Relaxed structures: ZrO

Shear strain was applied to ZrO between [0001] and [1-100]. The strain is the decrease of the right angle between them, in hundredths of a radian. Only the atoms relaxed in the strained cells.

ZrO (P-62m), relaxed in BEEF-vdW (VASP):
{"group": "P-62m", "cell": {"a": 5.324, "c": 3.218}, "sites": [["O", "3f", 0, 0.4051, 0], ["Zr", "1a", 0, 0, 0], ["Zr", "2d", "1/3", "2/3", 0.5]]}

ZrO (P-62m), relaxed in HSE03 (our DFT code):
{"group": "P-62m", "cell": {"a": 5.265, "c": 3.177}, "sites": [["O", "3f", 0, 0.4058, 0], ["Zr", "1a", 0, 0, 0], ["Zr", "2d", "1/3", "2/3", 0.5]]}

ZrO (P-62m), +1.8% shear strain between [0001] and [1-100], relaxed in r2SCAN (our DFT code):
{"group": "C2", "cell": {"a": 9.153, "b": 5.285, "c": 3.193, "beta": 91.03}, "sites": [["O", "2a", 0, 0.4057, 0], ["O", "4c", 0.2028, 0.7971, 0.0001], ["Zr", "2a", 0, 0, 0], ["Zr", "4c", 0.1667, 0.5001, 0.5]]}

ZrO (P-62m), +1.8% shear strain between [0001] and [1-100], relaxed in PBEsol (our DFT code):
{"group": "C2", "cell": {"a": 9.093, "b": 5.249, "c": 3.164, "beta": 91.03}, "sites": [["O", "2a", 0, 0.4066, 0], ["O", "4c", 0.2033, 0.7967, 0.9999], ["Zr", "2a", 0, 0, 0], ["Zr", "4c", 0.1667, 0.5, 0.5]]}

ZrO (P-62m), +1.8% shear strain between [0001] and [1-100], relaxed in LDA (VASP):
{"group": "C2", "cell": {"a": 9.042, "b": 5.22, "c": 3.142, "beta": 91.03}, "sites": [["O", "2a", 0, 0.407, 0], ["O", "4c", 0.2035, 0.7965, 0.9997], ["Zr", "2a", 0, 0, 0], ["Zr", "4c", 0.1667, 0.5001, 0.5]]}

ZrO (P-62m), +1.8% shear strain between [0001] and [1-100], relaxed in BEEF-vdW (VASP):
{"group": "C2", "cell": {"a": 9.222, "b": 5.324, "c": 3.218, "beta": 91.03}, "sites": [["O", "2a", 0, 0.4051, 0], ["O", "4c", 0.2025, 0.7974, 0.0001], ["Zr", "2a", 0, 0, 0], ["Zr", "4c", 0.1667, 0.5001, 0.5]]}

ZrO (P-62m), +1.8% shear strain between [0001] and [1-100], relaxed in r2SCAN+rVV10 (our DFT code):
{"group": "C2", "cell": {"a": 9.128, "b": 5.27, "c": 3.186, "beta": 91.03}, "sites": [["O", "2a", 0, 0.4064, 0], ["O", "4c", 0.2032, 0.7968, 0.0001], ["Zr", "2a", 0, 0, 0], ["Zr", "4c", 0.1667, 0.5001, 0.5]]}

ZrO (P-62m), +1.8% shear strain between [0001] and [1-100], relaxed in HSE06 (our DFT code):
{"group": "C2", "cell": {"a": 9.114, "b": 5.262, "c": 3.176, "beta": 91.03}, "sites": [["O", "2a", 0, 0.4057, 0], ["O", "4c", 0.2029, 0.7971, 0.0002], ["Zr", "2a", 0, 0, 0], ["Zr", "4c", 0.1667, 0.5001, 0.5]]}

ZrO (P-62m), +3.6% shear strain between [0001] and [1-100], relaxed in r2SCAN (our DFT code):
{"group": "C2", "cell": {"a": 9.155, "b": 5.285, "c": 3.193, "beta": 92.06}, "sites": [["O", "2a", 0, 0.4056, 0], ["O", "4c", 0.2028, 0.797, 0.0003], ["Zr", "2a", 0, 0, 0], ["Zr", "4c", 0.1667, 0.5002, 0.5]]}

ZrO (P-62m), +3.6% shear strain between [0001] and [1-100], relaxed in PBEsol (our DFT code):
{"group": "C2", "cell": {"a": 9.094, "b": 5.249, "c": 3.164, "beta": 92.06}, "sites": [["O", "2a", 0, 0.4064, 0], ["O", "4c", 0.2032, 0.7966, 0.9998], ["Zr", "2a", 0, 0, 0], ["Zr", "4c", 0.1667, 0.5002, 0.5]]}

ZrO (P-62m), +3.6% shear strain between [0001] and [1-100], relaxed in LDA (VASP):
{"group": "C2", "cell": {"a": 9.043, "b": 5.22, "c": 3.142, "beta": 92.06}, "sites": [["O", "2a", 0, 0.4068, 0], ["O", "4c", 0.2034, 0.7964, 0.9994], ["Zr", "2a", 0, 0, 0], ["Zr", "4c", 0.1667, 0.5002, 0.5]]}

ZrO (P-62m), +3.6% shear strain between [0001] and [1-100], relaxed in BEEF-vdW (VASP):
{"group": "C2", "cell": {"a": 9.223, "b": 5.324, "c": 3.219, "beta": 92.06}, "sites": [["O", "2a", 0, 0.4049, 0], ["O", "4c", 0.2025, 0.7973, 0.0002], ["Zr", "2a", 0, 0, 0], ["Zr", "4c", 0.1667, 0.5002, 0.5]]}

ZrO (P-62m), +3.6% shear strain between [0001] and [1-100], relaxed in r2SCAN+rVV10 (our DFT code):
{"group": "C2", "cell": {"a": 9.129, "b": 5.27, "c": 3.187, "beta": 92.06}, "sites": [["O", "2a", 0, 0.4062, 0], ["O", "4c", 0.2031, 0.7967, 0.0001], ["Zr", "2a", 0, 0, 0], ["Zr", "4c", 0.1667, 0.5002, 0.5]]}

ZrO (P-62m), +3.6% shear strain between [0001] and [1-100], relaxed in HSE06 (our DFT code):
{"group": "C2", "cell": {"a": 9.115, "b": 5.262, "c": 3.177, "beta": 92.06}, "sites": [["O", "2a", 0, 0.4056, 0], ["O", "4c", 0.2028, 0.797, 0.0005], ["Zr", "2a", 0, 0, 0], ["Zr", "4c", 0.1667, 0.5002, 0.5]]}

ZrO (P-62m), +5.4% shear strain between [0001] and [1-100], relaxed in r2SCAN (our DFT code):
{"group": "C2", "cell": {"a": 9.156, "b": 5.285, "c": 3.194, "beta": 93.09}, "sites": [["O", "2a", 0, 0.4054, 0], ["O", "4c", 0.2027, 0.7968, 0.0005], ["Zr", "2a", 0, 0, 0], ["Zr", "4c", 0.1667, 0.5005, 0.5001]]}

ZrO (P-62m), +5.4% shear strain between [0001] and [1-100], relaxed in PBEsol (our DFT code):
{"group": "C2", "cell": {"a": 9.096, "b": 5.249, "c": 3.165, "beta": 93.09}, "sites": [["O", "2a", 0, 0.4062, 0], ["O", "4c", 0.2031, 0.7964, 0.9996], ["Zr", "2a", 0, 0, 0], ["Zr", "4c", 0.1668, 0.5005, 0.5]]}

ZrO (P-62m), +5.4% shear strain between [0001] and [1-100], relaxed in LDA (VASP):
{"group": "C2", "cell": {"a": 9.045, "b": 5.22, "c": 3.143, "beta": 93.09}, "sites": [["O", "2a", 0, 0.4065, 0], ["O", "4c", 0.2033, 0.7963, 0.9991], ["Zr", "2a", 0, 0, 0], ["Zr", "4c", 0.1668, 0.5005, 0.5]]}

ZrO (P-62m), +5.4% shear strain between [0001] and [1-100], relaxed in BEEF-vdW (VASP):
{"group": "C2", "cell": {"a": 9.225, "b": 5.324, "c": 3.219, "beta": 93.09}, "sites": [["O", "2a", 0, 0.4048, 0], ["O", "4c", 0.2024, 0.7971, 0.0004], ["Zr", "2a", 0, 0, 0], ["Zr", "4c", 0.1667, 0.5005, 0.5001]]}

ZrO (P-62m), +5.4% shear strain between [0001] and [1-100], relaxed in r2SCAN+rVV10 (our DFT code):
{"group": "C2", "cell": {"a": 9.131, "b": 5.27, "c": 3.187, "beta": 93.09}, "sites": [["O", "2a", 0, 0.406, 0], ["O", "4c", 0.203, 0.7965, 0.0002], ["Zr", "2a", 0, 0, 0], ["Zr", "4c", 0.1668, 0.5005, 0.5001]]}

ZrO (P-62m), +5.4% shear strain between [0001] and [1-100], relaxed in HSE06 (our DFT code):
{"group": "C2", "cell": {"a": 9.117, "b": 5.262, "c": 3.177, "beta": 93.09}, "sites": [["O", "2a", 0, 0.4054, 0], ["O", "4c", 0.2027, 0.7968, 0.0008], ["Zr", "2a", 0, 0, 0], ["Zr", "4c", 0.1667, 0.5005, 0.5001]]}

ZrO (P-62m), +5.4% shear strain between [0001] and [1-100], relaxed in HSE03 (our DFT code):
{"group": "C2", "cell": {"a": 9.121, "b": 5.264, "c": 3.179, "beta": 93.09}, "sites": [["O", "2a", 0, 0.4054, 0], ["O", "4c", 0.2027, 0.7968, 0.0007], ["Zr", "2a", 0, 0, 0], ["Zr", "4c", 0.1667, 0.5005, 0.5001]]}
